Relaxed structures: amorphous La47Ti38Nb15 oxide

A learned potential made each cell by melting and quenching, and DFT then relaxed it at 0 K.

A cell of the glass, with its volume free (La17Nb5O66Ti14), relaxed in r2SCAN+rVV10:
102
Lattice="11.2982 0 0 0 11.2982 0 0 0 11.2982" pbc="T T T"
O 4.332 9.877 0.01
O 1.869 8.464 0.141
O 2.044 4.852 0.188
O 6.712 5.685 0.444
La 2.679 2.273 0.544
O 0.282 2.777 0.55
O 9.174 9.326 0.494
O 9.422 4.552 0.576
Nb 0.057 4.706 0.686
Ti 2.475 10.15 0.66
La 5.375 7.902 0.945
O 5.625 0.884 1.104
La 10.823 11.1 1.112
Nb 5.495 4.458 1.275
Ti 7.091 1.847 1.435
O 8.925 1.4 1.482
O 3.092 0.359 1.666
O 6.878 9.576 1.751
O 9.367 7.179 1.915
O 4.591 5.928 1.995
La 0.479 7.747 2.003
O 3.868 3.547 2.222
O 1.376 9.904 2.184
O 6.73 3.485 2.406
O 11.239 5.226 2.474
Nb 8.393 8.796 2.462
La 8.595 5.166 2.936
O 10.108 9.645 2.866
O 11.102 1.105 3.047
O 7.13 7.235 2.98
O 4.272 8.776 3.082
Ti 3.282 5.027 3.281
O 2.317 6.631 3.267
La 4.55 11.283 3.317
Ti 9.404 1.554 3.403
O 7.208 0.882 3.456
O 9.36 3.151 4.165
Ti 2.796 8.416 4.226
O 8.005 9.393 4.334
O 1.86 4.12 4.367
O 3.235 1.595 4.527
O 0.861 8.237 4.489
O 4.441 5.159 4.552
La 0.314 10.596 4.636
O 9.37 0.469 4.896
La 6.146 7.974 4.883
O 2.742 10.148 4.886
Ti 7.482 11.108 4.899
O 9.287 5.918 5.108
La 0.31 5.985 5.228
O 5.765 10.372 5.27
Nb 2.112 2.593 5.494
O 3.626 7.754 5.684
O 0.683 1.434 5.933
O 6.561 5.827 6.081
O 7.468 0.756 6.517
La 9.625 2.338 6.599
La 4.184 5.658 6.727
Ti 8.223 5.913 6.674
O 0.388 4.114 6.759
O 8.197 7.94 6.782
O 3.225 3.31 6.857
O 10.693 10.187 6.932
La 3.911 9.891 7.11
O 10.956 7.313 7.177
O 8.509 4.253 7.371
Ti 9.835 8.698 7.473
O 5.457 8.015 7.611
O 2.962 0.795 7.656
O 5.668 2.051 8.176
Ti 7 0.588 8.25
O 2.037 9.382 8.323
O 8.019 9.971 8.298
Ti 3.804 2.158 8.404
Ti 7.026 8.177 8.413
Ti 0.781 3.835 8.53
La 0.78 0.03 8.568
O 11.124 2.212 8.563
O 2.144 5.579 8.56
O 8.234 1.916 8.666
O 4.685 4.58 8.661
O 7.677 6.375 8.681
O 5.479 10.784 8.771
La 6.815 3.952 9.121
O 9.989 8.567 9.323
O 2.386 3.082 9.401
La 1.093 7.606 9.395
O 10.947 4.548 9.707
Nb 3.344 5.121 10.038
O 9.996 0.01 10.122
O 4.082 1.243 10.159
Ti 8.589 10.09 10.17
O 7.14 8.458 10.258
O 7.264 0.084 10.42
O 3.957 6.763 10.393
La 9.585 2.422 10.494
Ti 5.291 11.269 10.628
La 8.89 6.785 10.822
O 1.451 11.246 10.925
O 4.606 3.847 11.019
O 7.197 2.834 11.219
O 11.209 6.56 11.286

A cell of the glass, with its volume free (La16Nb6O65Ti13), relaxed in r2SCAN+rVV10:
100
Lattice="11.2366 0 0 0 11.2366 0 0 0 11.2366" pbc="T T T"
O 7.078 10.447 0.096
O 2.557 2.412 0.241
Ti 6.192 4.337 0.174
La 0.36 9.31 0.446
O 0.027 2.707 0.495
Nb 8.819 11.104 0.472
O 0.199 6.654 0.698
La 2.414 4.756 0.776
La 5.57 0.735 1.025
O 4.74 5.361 1.048
O 3.463 7.917 0.997
O 9.153 8.832 0.987
La 9.125 3.165 1.432
O 6.686 7.572 1.396
O 2.272 10.37 1.466
O 10.35 11.109 1.616
O 6.961 4.077 1.748
O 7.903 1.113 1.86
La 1.24 1.148 2.146
Ti 8.099 8.165 2.318
Ti 3.259 9.164 2.363
O 4.821 10.124 2.413
Nb 0.174 6.74 2.601
O 1.903 5.993 2.736
O 0.652 8.505 2.76
O 10.551 4.745 2.912
O 1.648 3.283 3.038
O 9.4 6.934 2.995
O 7.556 9.821 2.995
La 5.907 5.674 3.226
O 10.302 2.17 3.388
O 4.442 7.721 3.491
O 3.387 1.327 3.712
Ti 5.818 9.028 3.666
O 0.315 0.004 4.005
La 9.107 0.093 4.004
O 3.953 4.502 4.039
Ti 0.05 3.472 4.079
O 7.031 7.634 4.068
O 7.935 4.678 4.153
O 2.632 9.412 4.254
Ti 9.429 5.583 4.439
Nb 3.107 2.951 4.601
O 0.194 6.453 4.73
La 2.676 6.756 4.84
Ti 0.9 9.863 4.937
O 10.472 9.101 5.215
O 5.545 9.698 5.264
O 1.391 3.168 5.505
O 10.156 4.119 5.494
O 7.474 1.503 5.595
O 5.875 5.501 5.714
O 9.076 6.643 5.925
La 3.72 11.104 5.9
O 8.192 10.3 6.012
O 3.97 2.38 6.178
La 7.452 3.742 6.308
O 1.384 8.115 6.431
O 1.352 10.848 6.422
Nb 10.715 7.595 6.5
La 7.166 8.121 6.469
O 3.035 5.546 6.943
Nb 7.393 0.338 7.122
Ti 4.882 5.641 7.197
O 4.942 7.43 7.384
O 5.43 0.38 7.484
La 0.604 4.041 7.542
O 9.856 8.627 7.765
O 0.025 6.279 7.934
O 9.1 0.775 7.962
O 3.589 9.871 8.071
O 8.927 4.13 8.163
O 5.788 4.39 8.194
O 7.156 2.11 8.29
O 7.569 6.745 8.263
La 10.969 10.722 8.259
La 2.775 7.723 8.423
O 6.95 9.844 8.356
O 2.204 2.639 8.74
La 4.603 2.334 8.761
O 10.797 2.375 8.93
Ti 5.125 10.158 8.989
Ti 8.804 2.426 9.121
Ti 7.996 5.375 9.307
O 0.806 8.069 9.747
Ti 11.208 6.397 9.91
O 0.928 4.876 9.999
O 4.789 0.277 10.118
O 3.584 6.238 10.119
O 5.194 8.56 10.067
Nb 1.101 2.096 10.238
O 9.364 6.305 10.159
La 7.776 8.392 10.175
O 9.686 10.188 10.212
O 0.973 0.24 10.258
O 7.92 3.78 10.48
O 6.518 6.007 10.491
O 8.95 1.487 10.727
O 5.317 2.827 11.002
Ti 4.755 7.056 11.178

A cell of the glass, with its volume free (La17Nb5O64Ti13), relaxed in r2SCAN+rVV10:
99
Lattice="11.0975 0 0 0 11.0975 0 0 0 11.0975" pbc="T T T"
O 8.28 8.261 0.009
Nb 9.791 6.822 0.058
O 2.504 0.27 0.436
O 5.78 5.992 0.373
La 6.599 1.037 0.549
O 0.032 5.445 0.478
Ti 7.086 4.798 0.721
O 10.391 10.684 0.9
Nb 10.245 1.471 0.953
La 1.402 9.354 1.126
O 3.723 7.653 1.423
O 8.718 5.594 1.492
La 2.468 2.472 1.691
O 4.758 1.743 1.809
O 8.416 0.913 1.942
O 9.995 7.814 1.896
Ti 5.364 8.538 1.905
O 9.838 3.175 1.95
Ti 10.763 4.774 2.132
O 5.664 10.323 2.154
O 4.114 4.263 2.349
O 1.238 7.259 2.275
O 6.883 3.958 2.528
O 6.856 7.813 2.536
O 0.396 1.32 2.634
O 1.297 4.258 2.65
La 8.537 9.596 2.599
O 2.902 10.681 2.997
Ti 4.445 0.426 3.228
La 2.924 6.082 3.184
Ti 5.203 3.239 3.292
Ti 11.006 7.554 3.543
O 0.454 9.54 3.549
O 10.37 5.713 3.727
La 8.509 2.308 3.81
La 7.952 6.081 3.827
O 4.508 8.136 3.827
O 6.228 1.471 3.904
Ti 0.16 0.179 4.037
O 3.624 2.097 3.964
O 9.289 8.106 4.314
O 9.534 0.135 4.371
O 7.09 9.913 4.665
O 1.331 7.348 4.864
O 5.477 4.095 4.96
O 4.639 10.73 5.013
Ti 5.676 8.709 5.137
La 2.559 9.432 5.145
O 2.691 5.143 5.333
O 8.162 4.325 5.542
O 1.035 0.599 5.595
O 6.743 7.306 5.595
Nb 6.261 0.597 5.787
O 7.759 1.713 5.925
La 2.541 2.835 6.004
Ti 0.927 5.848 6.164
Ti 6.718 3.52 6.32
La 8.652 8.933 6.346
O 4.428 8.487 6.532
O 0.582 4.148 6.631
O 10.4 6.732 6.644
O 5.266 1.961 6.695
La 4.344 6.033 6.88
O 6.605 10.335 7.055
O 1.872 9.899 7.261
O 6.201 4.786 7.518
Ti 0.56 0.128 7.567
O 1.931 6.315 7.63
O 10.371 9.622 7.697
O 9.891 0.947 7.871
O 3.443 3.998 7.853
La 8.847 5.465 7.875
O 1.552 1.72 8.071
O 7.52 2.869 8.151
O 7.66 7.968 8.544
La 0.906 8.151 8.615
Ti 9.071 2.245 8.797
La 5.157 9.635 8.77
O 10.05 3.713 8.891
La 5.068 2.995 9.026
O 4.059 0.61 9.142
O 5.134 7.055 9.096
La 1.273 4.276 9.203
O 10.417 6.395 9.364
O 0.843 10.812 9.46
Nb 2.347 0.976 9.83
La 9.22 10.115 9.791
O 6.927 10.737 9.899
O 2.925 8.498 10.04
Ti 6.961 7.358 10.122
O 8.033 5.81 10.228
O 2.945 2.748 10.34
O 8.985 1.453 10.513
O 2.851 5.634 10.476
Nb 3.957 7.046 10.671
O 10.922 8.403 10.692
O 6.631 3.329 10.885
O 0.528 2.169 11.013
O 5.635 8.54 11.082

A cell of the glass, with its volume free (La17Nb5O66Ti14), relaxed in r2SCAN+rVV10:
102
Lattice="11.2638 0 0 0 11.2638 0 0 0 11.2638" pbc="T T T"
O 0.989 9.095 0.028
La 7.035 0.111 0.307
O 8.589 6.594 0.423
O 3.186 7.691 0.394
O 2.889 11.119 0.453
O 6.923 4.595 0.832
O 0.374 6.214 0.845
O 10.059 8.708 1.169
La 11.177 10.942 1.247
O 7.317 9.227 1.261
O 0.848 3.59 1.459
O 9.486 4.12 1.476
O 3.585 2.005 1.713
La 5.128 8.362 1.891
O 7.478 1.815 1.976
O 3.728 4.989 1.998
La 5.512 3.311 2.131
Ti 11.114 4.916 2.086
Ti 8.129 5.349 2.193
Nb 8.557 8.194 2.167
O 5.337 11.029 2.184
Ti 3.553 0.138 2.43
O 10.364 1.646 2.364
La 1.27 7.916 2.446
O 7.07 6.878 2.571
O 2.863 9.714 2.711
O 1.538 0.802 2.764
O 9.661 6.389 2.903
Ti 8.806 2.484 3.006
Ti 0.753 2.364 3.389
O 7.67 4.103 3.4
O 1.181 5.699 3.35
O 3.506 7.213 3.369
O 0.01 9.803 3.396
Ti 3.036 5.198 3.676
O 8.721 9.207 3.719
O 2.244 3.458 3.921
O 10.534 3.695 3.868
O 3.844 0.604 4.236
O 5.378 9.079 4.212
O 4.864 4.119 4.328
O 8.357 1.512 4.51
La 6.257 0.003 4.581
O 0.541 7.846 4.904
Ti 10.326 8.951 4.861
La 1.713 10.68 4.863
Ti 4.268 7.854 4.964
O 0.658 1.647 5.094
La 10.575 5.717 5.176
O 3.492 5.934 5.484
La 3.309 2.479 5.8
Ti 5.369 5.094 5.82
O 5.66 6.997 5.829
O 9.362 7.655 5.774
O 3.242 8.904 6.098
O 10.869 10.177 6.149
La 9.812 1.969 6.255
O 7.284 5.165 6.492
O 5.191 1.113 6.573
O 6.991 10.09 6.63
O 1.042 5.311 6.715
O 2.299 0.443 7.03
O 4.71 3.997 7.026
O 9.958 4.3 7.146
La 7.513 7.58 7.098
La 2.09 7.247 7.444
O 7.8 2.681 7.642
O 9.335 0.282 7.702
O 2.067 3.052 7.841
La 4.435 10.511 7.757
Ti 8.186 4.375 7.931
Ti 0.496 4.179 8.026
Ti 10.602 9.925 8
Ti 7.832 10.692 8.11
O 0.105 8.291 8.286
O 5.577 8.36 8.353
O 11.088 2.346 8.475
Nb 1.552 1.313 8.618
La 5.597 2.526 8.677
O 8.879 9.275 8.729
O 0.456 10.98 8.932
O 6.465 4.706 9.037
O 8.493 6.393 8.959
O 6.551 0.159 9.143
O 2.966 9.056 9.147
O 3.515 0.979 9.213
O 3.453 6.429 9.216
O 0.564 5.186 9.49
Nb 4.7 7.744 9.845
O 8.739 4.047 9.944
O 3.602 3.507 10.435
La 10.412 7.382 10.359
O 1.433 1.76 10.549
Nb 7.488 5.487 10.465
La 10.3 2.632 10.948
O 5.917 6.758 10.85
Ti 2.708 9.426 10.923
O 4.851 9.382 10.905
O 5.387 1.749 11.063
Nb 3.439 1.774 11.104
O 9.381 0.574 11.218
La 2.479 5.329 11.188

A cell of the glass, with its volume free (La16Nb6O65Ti13), relaxed in r2SCAN+rVV10:
100
Lattice="11.1891 0 0 0 11.1891 0 0 0 11.1891" pbc="T T T"
La 10.854 6.128 0.165
La 10.433 10.295 0.231
Ti 5.041 5.744 0.388
O 8.276 2.787 0.551
O 5.8 9.719 0.856
La 7.484 8.031 0.979
Ti 7.571 1.172 1.134
O 6.024 4.348 1.1
O 3.376 5.026 1.174
O 8.622 5.842 1.29
La 10.737 2.504 1.351
O 0.757 0.399 1.701
O 1.312 6.953 1.675
Ti 3.094 7.287 1.804
O 5.273 6.944 1.856
La 4.5 2.662 1.978
O 9.104 0.875 2.095
O 10.751 4.704 2.114
O 9.803 8.777 2.12
O 3.078 8.995 2.314
O 2.087 2.797 2.416
O 3.567 0.657 2.577
O 6.44 1.221 2.616
Ti 1.81 1.012 2.998
Nb 9.24 5.535 3.148
O 7.318 9.314 3.094
La 5.114 10.249 3.139
La 1.622 4.798 3.515
O 3.122 6.601 3.569
Ti 8.992 8.912 3.701
O 8.252 4.148 3.786
O 8.269 7.038 3.777
O 0.309 2.119 4.043
La 1.63 8.679 4.136
O 4.396 4.092 4.219
La 8.191 1.2 4.319
O 10.778 5.956 4.276
La 5.397 6.383 4.261
O 1.745 11.007 4.482
O 9.388 10.483 4.581
O 4.317 8.631 4.869
O 10.564 8.335 5.055
O 6.335 10.999 5.322
O 3.795 1.479 5.477
O 6.661 2.7 5.529
O 9.457 2.786 5.598
Ti 4.863 2.995 5.592
Ti 0.065 2.645 5.732
O 1.271 4.025 5.856
Ti 7.997 4.089 5.884
O 6.792 5.44 5.881
O 1.537 6.939 5.958
Nb 10.855 6.776 6.228
Ti 2.502 0.407 6.285
O 9.535 5.363 6.38
O 2.386 9.703 6.504
O 0.736 1.096 6.677
O 4.463 6.64 6.688
Nb 3.923 8.486 6.721
La 10.384 10.237 6.657
O 8.471 0.587 6.947
O 8.021 9.112 7.02
Nb 6.929 10.629 7.009
O 4.636 3.756 7.214
O 5.286 9.415 7.429
La 2.539 5.308 7.508
O 10.389 8.062 7.572
O 8.017 3.858 7.699
O 2.971 0.797 7.999
O 10.516 3.058 8.085
O 0.16 5.743 8.139
La 6.243 5.577 8.239
Ti 9.775 4.759 8.255
O 8.406 6.592 8.478
O 2.943 7.934 8.451
O 6.41 0.472 8.598
O 2.47 3.533 8.914
Nb 8.76 8.41 8.9
O 9.712 10.172 8.963
La 1.051 1.807 9.076
La 8.53 1.784 9.119
La 4.678 2.111 9.138
O 7.096 8.983 9.7
O 6.691 3.603 9.754
O 4.179 5.16 9.902
O 4.263 10.328 9.921
Nb 3.039 8.938 10.036
O 9.268 4.633 10.082
O 1.379 9.554 10.436
O 10.489 1.343 10.486
Ti 6.115 10.572 10.526
O 6.63 6.18 10.646
O 9.53 8.035 10.638
Ti 2.708 4.13 10.773
O 0.904 4.099 10.966
O 5.886 1.176 11.136
O 3.343 2.481 11.064
Ti 7.582 4.446 11.09
O 3.635 7.53 11.12
O 8.018 11.023 11.078

A cell of the glass, with its volume free (La17Nb5O66Ti14), relaxed in r2SCAN+rVV10:
102
Lattice="11.122 0 0 0 11.122 0 0 0 11.122" pbc="T T T"
O 3.86 8.051 0.073
La 9.018 3.915 0.152
O 7.473 11.056 0.213
Ti 3.736 6.255 0.379
Ti 6.769 1.535 0.722
La 9.757 0.096 0.923
Ti 0.91 5.129 0.882
La 1.07 8.333 0.923
O 6.866 8.405 0.914
La 3.881 2.931 1.025
O 6.312 3.599 0.974
Ti 8.372 7.485 1.047
O 10.72 6.257 1.206
O 9.753 8.777 1.396
O 2.746 10.189 1.519
O 7.947 5.664 1.619
O 8.36 1.913 1.655
O 4.839 5.736 1.708
O 2.338 6.441 1.708
La 5.107 9.738 1.697
O 5.415 1.024 1.942
O 10.765 3.792 1.932
O 2.048 4.099 2.135
O 2.489 1.641 2.49
Ti 6.428 4.72 2.509
Ti 1.758 10.962 2.743
O 0.086 1.118 2.831
O 0.49 9.646 2.882
Nb 0.91 2.827 3.123
O 4.886 3.656 3.343
O 8.523 7.619 3.338
O 9.024 10.487 3.29
La 9.614 5.394 3.403
O 3.801 8.369 3.379
Ti 9.876 8.928 3.412
O 7.683 3.816 3.59
La 3.621 5.903 3.788
O 0.083 7.105 3.789
O 6.138 5.941 4.023
La 8.687 1.523 4.15
La 4.116 1.717 4.349
O 2.61 10.844 4.386
O 10.573 3.216 4.506
O 5.623 9.844 4.464
O 2.006 2.923 4.699
Nb 3.849 9.13 5.091
O 6.331 1.49 5.263
La 7.081 7.799 5.273
O 1.555 5.511 5.419
O 10.123 8.66 5.403
Nb 0.589 7.154 5.612
O 2.015 8.326 5.574
La 6.458 4.061 5.659
O 9.742 5.526 5.849
O 4.09 4.649 5.914
O 4.638 7.649 5.895
O 7.806 10.233 5.885
Ti 6.17 11.012 6.124
O 9.933 0.547 6.184
O 8.547 2.937 6.198
La 1.161 0.75 6.297
Ti 10.141 3.832 6.375
O 4.283 10.671 6.407
Ti 2.455 3.968 6.486
O 3.199 2.217 6.793
O 6.943 6.001 6.845
Nb 9.553 9.857 6.934
O 0.685 3.056 7.116
O 0.318 9.813 7.387
O 0.189 6.781 7.533
O 8.417 8.368 7.505
O 6.41 0.328 7.909
La 4.743 5.998 7.901
O 2.354 4.969 8.014
O 5.758 3.468 8.141
La 8.454 1.688 8.274
O 9.789 3.869 8.253
La 8.864 6.209 8.3
O 3.037 7.528 8.432
O 0.976 0.929 8.576
La 4.165 1.097 8.66
O 5.521 8.127 8.741
O 9.196 10.596 8.698
Ti 1.548 6.683 8.846
O 2.788 10.179 8.951
Ti 0.966 10.154 9.196
Nb 0.595 2.81 9.265
Ti 4.086 8.904 9.542
La 7.298 9.352 9.634
O 0.845 8.272 9.651
O 7.405 5.016 9.764
Ti 6.088 3.784 9.892
O 10.29 1.961 10.183
O 7.548 2.45 10.196
O 2.202 2.674 10.155
O 4.546 4.994 10.293
O 5.048 10.23 10.287
O 0.12 4.388 10.412
O 8.685 7.439 10.38
O 5.146 2.026 10.488
O 1.981 5.993 10.559
O 0.52 10.508 10.909
